Relaxed structures: Pmc21 AlInN2(010) [wurtzite (10-10)] on I4/mmm Sr2ZnN2(110)

4 cells of AlInN2(010) on 2 of Sr2ZnN2(110), with [001] along [1-10]; the film is strained by +1.2% and −2.8% in the plane and +0.7% along its normal. The learned potential PET-MAD placed the film on the substrate, for up to three pairs of terminations. DFT then relaxed up to 6 Å on each side of the interface, with the rest of the substrate held and the rest of the film rigid, and the same atoms of each slab alone.

The interface (32 Al, 32 In, 100 N, 36 Sr and 18 Zn atoms), relaxed in r2SCAN+rVV10:
218
Lattice="5.4323 0 0 0 12.7838 0 0 0 60.48" pbc="T T F"
Zn 2.713 6.39 7.703
Zn 5.429 12.782 7.703
N 5.43 1.817 7.813
Sr 2.716 2.091 7.763
Sr 0.002 4.302 7.763
N 2.705 4.569 7.813
N 2.714 8.209 7.813
Sr 0 8.483 7.763
Sr 2.718 10.694 7.763
N 5.421 10.961 7.813
Zn 2.715 0 10.405
N 2.714 1.82 10.406
Sr 5.432 2.016 10.445
Sr 2.715 4.378 10.446
N 5.427 4.57 10.407
Zn 5.431 6.392 10.405
N 5.43 8.212 10.406
Sr 2.716 8.408 10.445
Sr 5.431 10.77 10.446
N 2.711 10.962 10.407
Zn 0 0 13.139
N 0 1.826 13.139
Sr 2.716 2.022 13.139
Sr 0 4.37 13.139
N 2.716 4.566 13.139
Zn 2.716 6.392 13.139
N 2.716 8.218 13.139
Sr 0 8.414 13.139
Sr 2.716 10.761 13.139
N 0 10.957 13.139
Zn 2.716 0 15.855
N 2.716 1.826 15.855
Sr 0 2.022 15.855
Sr 2.716 4.37 15.855
N 0 4.566 15.855
Zn 0 6.392 15.855
N 0 8.218 15.855
Sr 2.716 8.414 15.855
Sr 0 10.761 15.855
N 2.716 10.957 15.855
Zn 0 0 18.572
N 0 1.826 18.572
Sr 2.716 2.022 18.572
Sr 0 4.37 18.572
N 2.716 4.566 18.572
Zn 2.716 6.392 18.572
N 2.716 8.218 18.572
Sr 0 8.414 18.572
Sr 2.716 10.761 18.572
N 0 10.957 18.572
Zn 2.716 0 21.288
N 2.716 1.826 21.288
Sr 0 2.022 21.288
Sr 2.716 4.37 21.288
N 0 4.566 21.288
Zn 0 6.392 21.288
N 0 8.218 21.288
Sr 2.716 8.414 21.288
Sr 0 10.761 21.288
N 2.716 10.957 21.288
Zn 0 0 24.004
N 0 1.826 24.004
Sr 2.716 2.022 24.004
Sr 0 4.37 24.004
N 2.716 4.566 24.004
Zn 2.716 6.392 24.004
N 2.716 8.218 24.004
Sr 0 8.414 24.004
Sr 2.716 10.761 24.004
N 0 10.957 24.004
N 2.856 1.825 26.716
Sr 0.073 2.016 26.697
Sr 2.615 4.356 26.71
N 5.295 4.57 26.667
Zn 5.317 6.389 26.676
N 5.3 8.21 26.659
Sr 2.617 8.43 26.707
Sr 0.076 10.771 26.697
N 2.859 10.956 26.718
Zn 2.828 12.782 26.749
Zn 0.303 0.006 29.307
N 0.45 1.816 29.329
Sr 5.139 4.29 29.315
Sr 5.143 8.487 29.293
N 0.454 10.979 29.327
N 2.231 4.594 29.442
Zn 2.401 6.402 29.429
Sr 2.933 2.063 29.496
N 2.229 8.213 29.457
Sr 2.942 10.718 29.516
In 1.365 4.911 31.745
N 4.611 4.879 31.734
In 1.38 8.063 31.736
N 4.615 8.129 31.745
In 0.743 1.735 31.771
N 4.094 1.704 31.777
In 0.749 11.229 31.774
N 4.097 11.304 31.775
Al 3.628 0.108 32.633
Al 4.104 6.501 32.592
N 1.724 0.097 32.72
Al 3.848 3.318 32.651
Al 3.86 9.682 32.657
N 1.944 3.237 32.816
N 1.956 9.741 32.812
N 2.201 6.488 32.869
N 4.563 0.107 34.32
N 4.671 3.294 34.352
N 4.791 6.498 34.357
N 4.679 9.706 34.357
Al 1.016 0.103 34.488
Al 1.115 3.298 34.516
Al 1.223 6.495 34.525
Al 1.122 9.691 34.515
N 1.619 1.684 35.381
N 1.709 4.883 35.398
N 1.712 8.107 35.397
N 1.622 11.307 35.38
In 3.801 1.709 35.468
In 3.886 4.916 35.454
In 3.889 8.08 35.454
In 3.803 11.289 35.469
In 1.123 1.706 37.479
In 1.123 4.902 37.479
In 1.123 8.098 37.479
In 1.123 11.294 37.479
N 4.375 1.699 37.554
N 4.375 4.895 37.554
N 4.375 8.091 37.554
N 4.375 11.287 37.554
Al 3.835 0.103 38.447
Al 3.835 3.299 38.447
Al 3.835 6.495 38.447
Al 3.835 9.691 38.447
N 1.95 0.114 38.61
N 1.95 3.31 38.61
N 1.95 6.505 38.61
N 1.95 9.701 38.61
N 4.666 0.112 40.133
N 4.666 3.308 40.133
N 4.666 6.504 40.133
N 4.666 9.7 40.133
Al 1.119 0.103 40.297
Al 1.119 3.3 40.297
Al 1.119 6.495 40.297
Al 1.119 9.691 40.297
N 1.657 1.699 41.19
N 1.657 4.895 41.19
N 1.657 8.091 41.19
N 1.657 11.287 41.19
In 3.839 1.704 41.266
In 3.839 4.9 41.266
In 3.839 8.096 41.266
In 3.839 11.292 41.266
In 1.123 1.706 43.284
In 1.123 4.902 43.284
In 1.123 8.098 43.284
In 1.123 11.294 43.284
N 4.375 1.699 43.358
N 4.375 4.895 43.358
N 4.375 8.091 43.358
N 4.375 11.287 43.358
Al 3.835 0.103 44.251
Al 3.835 3.299 44.251
Al 3.835 6.495 44.251
Al 3.835 9.691 44.251
N 1.95 0.114 44.414
N 1.95 3.31 44.414
N 1.95 6.505 44.414
N 1.95 9.701 44.414
N 4.666 0.112 45.938
N 4.666 3.308 45.938
N 4.666 6.504 45.938
N 4.666 9.7 45.938
Al 1.119 0.103 46.101
Al 1.119 3.3 46.101
Al 1.119 6.495 46.101
Al 1.119 9.691 46.101
N 1.657 1.699 46.994
N 1.657 4.895 46.994
N 1.657 8.091 46.994
N 1.657 11.287 46.994
In 3.839 1.704 47.07
In 3.839 4.9 47.07
In 3.839 8.096 47.07
In 3.839 11.292 47.07
In 1.14 1.702 49.094
N 4.388 1.703 49.147
In 1.14 4.898 49.094
N 4.388 4.899 49.147
In 1.14 8.094 49.094
N 4.388 8.095 49.147
In 1.14 11.29 49.094
N 4.388 11.291 49.147
Al 3.832 0.105 49.993
Al 3.832 3.301 49.993
Al 3.832 6.497 49.993
Al 3.832 9.693 49.993
N 1.957 0.104 50.224
N 1.957 3.3 50.224
N 1.957 6.496 50.224
N 1.957 9.692 50.224
N 4.664 0.104 51.723
N 4.664 3.3 51.723
N 4.664 6.496 51.723
N 4.664 9.692 51.723
Al 1.112 0.103 51.982
Al 1.112 3.299 51.982
Al 1.112 6.494 51.982
Al 1.112 9.69 51.982
In 3.636 1.703 52.617
In 3.636 4.899 52.617
In 3.636 8.095 52.617
In 3.636 11.291 52.617
N 1.609 1.701 52.8
N 1.609 4.897 52.8
N 1.609 8.092 52.8
N 1.609 11.288 52.8

The strained slab of Pmc21 AlInN2(010) [wurtzite (10-10)] alone (32 Al, 32 In and 64 N atoms), relaxed in r2SCAN+rVV10:
128
Lattice="5.4323 0 0 0 12.7838 0 0 0 34.56" pbc="T T F"
N 4.312 1.712 6.755
N 4.312 4.907 6.755
N 4.312 8.104 6.755
N 4.312 11.3 6.755
In 0.915 1.712 6.907
In 0.915 4.908 6.907
In 0.915 8.104 6.907
In 0.915 11.3 6.907
Al 3.815 0.114 7.563
Al 3.815 3.31 7.563
Al 3.815 6.506 7.563
Al 3.815 9.702 7.563
N 1.932 0.114 7.821
N 1.933 3.31 7.821
N 1.932 6.506 7.821
N 1.933 9.702 7.821
N 4.655 0.113 9.328
N 4.655 3.309 9.328
N 4.655 6.505 9.328
N 4.655 9.701 9.328
Al 1.096 0.114 9.545
Al 1.096 3.31 9.545
Al 1.096 6.506 9.545
Al 1.096 9.702 9.545
N 1.65 1.712 10.402
N 1.65 4.908 10.402
N 1.65 8.104 10.402
N 1.651 11.3 10.402
In 3.835 1.711 10.452
In 3.835 4.907 10.452
In 3.835 8.103 10.452
In 3.835 11.299 10.452
In 1.104 1.714 12.486
In 1.104 4.91 12.486
In 1.104 8.106 12.486
In 1.104 11.302 12.486
N 4.356 1.707 12.56
N 4.356 4.903 12.56
N 4.356 8.099 12.56
N 4.356 11.295 12.56
Al 3.817 0.111 13.453
Al 3.817 3.307 13.453
Al 3.817 6.503 13.453
Al 3.817 9.699 13.453
N 1.931 0.121 13.616
N 1.931 3.317 13.616
N 1.931 6.514 13.616
N 1.931 9.709 13.616
N 4.647 0.12 15.14
N 4.647 3.316 15.14
N 4.647 6.512 15.14
N 4.647 9.707 15.14
Al 1.1 0.112 15.303
Al 1.1 3.308 15.303
Al 1.1 6.503 15.303
Al 1.1 9.699 15.303
N 1.638 1.707 16.196
N 1.638 4.903 16.196
N 1.638 8.099 16.196
N 1.638 11.295 16.196
In 3.82 1.712 16.272
In 3.82 4.908 16.272
In 3.82 8.104 16.272
In 3.82 11.3 16.272
In 1.104 1.714 18.291
In 1.104 4.91 18.291
In 1.104 8.106 18.291
In 1.104 11.302 18.291
N 4.356 1.707 18.365
N 4.356 4.903 18.365
N 4.356 8.099 18.365
N 4.356 11.295 18.365
Al 3.817 0.111 19.258
Al 3.817 3.307 19.258
Al 3.817 6.503 19.258
Al 3.817 9.699 19.258
N 1.931 0.121 19.421
N 1.931 3.317 19.421
N 1.931 6.514 19.421
N 1.931 9.709 19.421
N 4.647 0.12 20.945
N 4.647 3.316 20.945
N 4.647 6.512 20.945
N 4.647 9.707 20.945
Al 1.1 0.112 21.108
Al 1.1 3.308 21.108
Al 1.1 6.503 21.108
Al 1.1 9.699 21.108
N 1.638 1.707 22.001
N 1.638 4.903 22.001
N 1.638 8.099 22.001
N 1.638 11.295 22.001
In 3.82 1.712 22.077
In 3.82 4.908 22.077
In 3.82 8.104 22.077
In 3.82 11.3 22.077
In 1.121 1.71 24.1
In 1.121 4.906 24.1
In 1.121 8.102 24.1
In 1.121 11.298 24.1
N 4.369 1.711 24.154
N 4.369 4.907 24.154
N 4.369 8.103 24.154
N 4.369 11.299 24.154
Al 3.813 0.113 25
Al 3.813 3.309 25
Al 3.813 6.505 25
Al 3.813 9.701 25
N 1.939 0.113 25.23
N 1.939 3.309 25.23
N 1.939 6.504 25.23
N 1.939 9.7 25.23
N 4.645 0.113 26.729
N 4.645 3.308 26.729
N 4.645 6.504 26.729
N 4.645 9.7 26.729
Al 1.093 0.111 26.988
Al 1.093 3.307 26.988
Al 1.093 6.502 26.988
Al 1.093 9.698 26.988
In 3.617 1.711 27.623
In 3.617 4.907 27.623
In 3.617 8.103 27.623
In 3.617 11.299 27.623
N 1.59 1.709 27.807
N 1.59 4.904 27.807
N 1.59 8.1 27.807
N 1.59 11.296 27.807
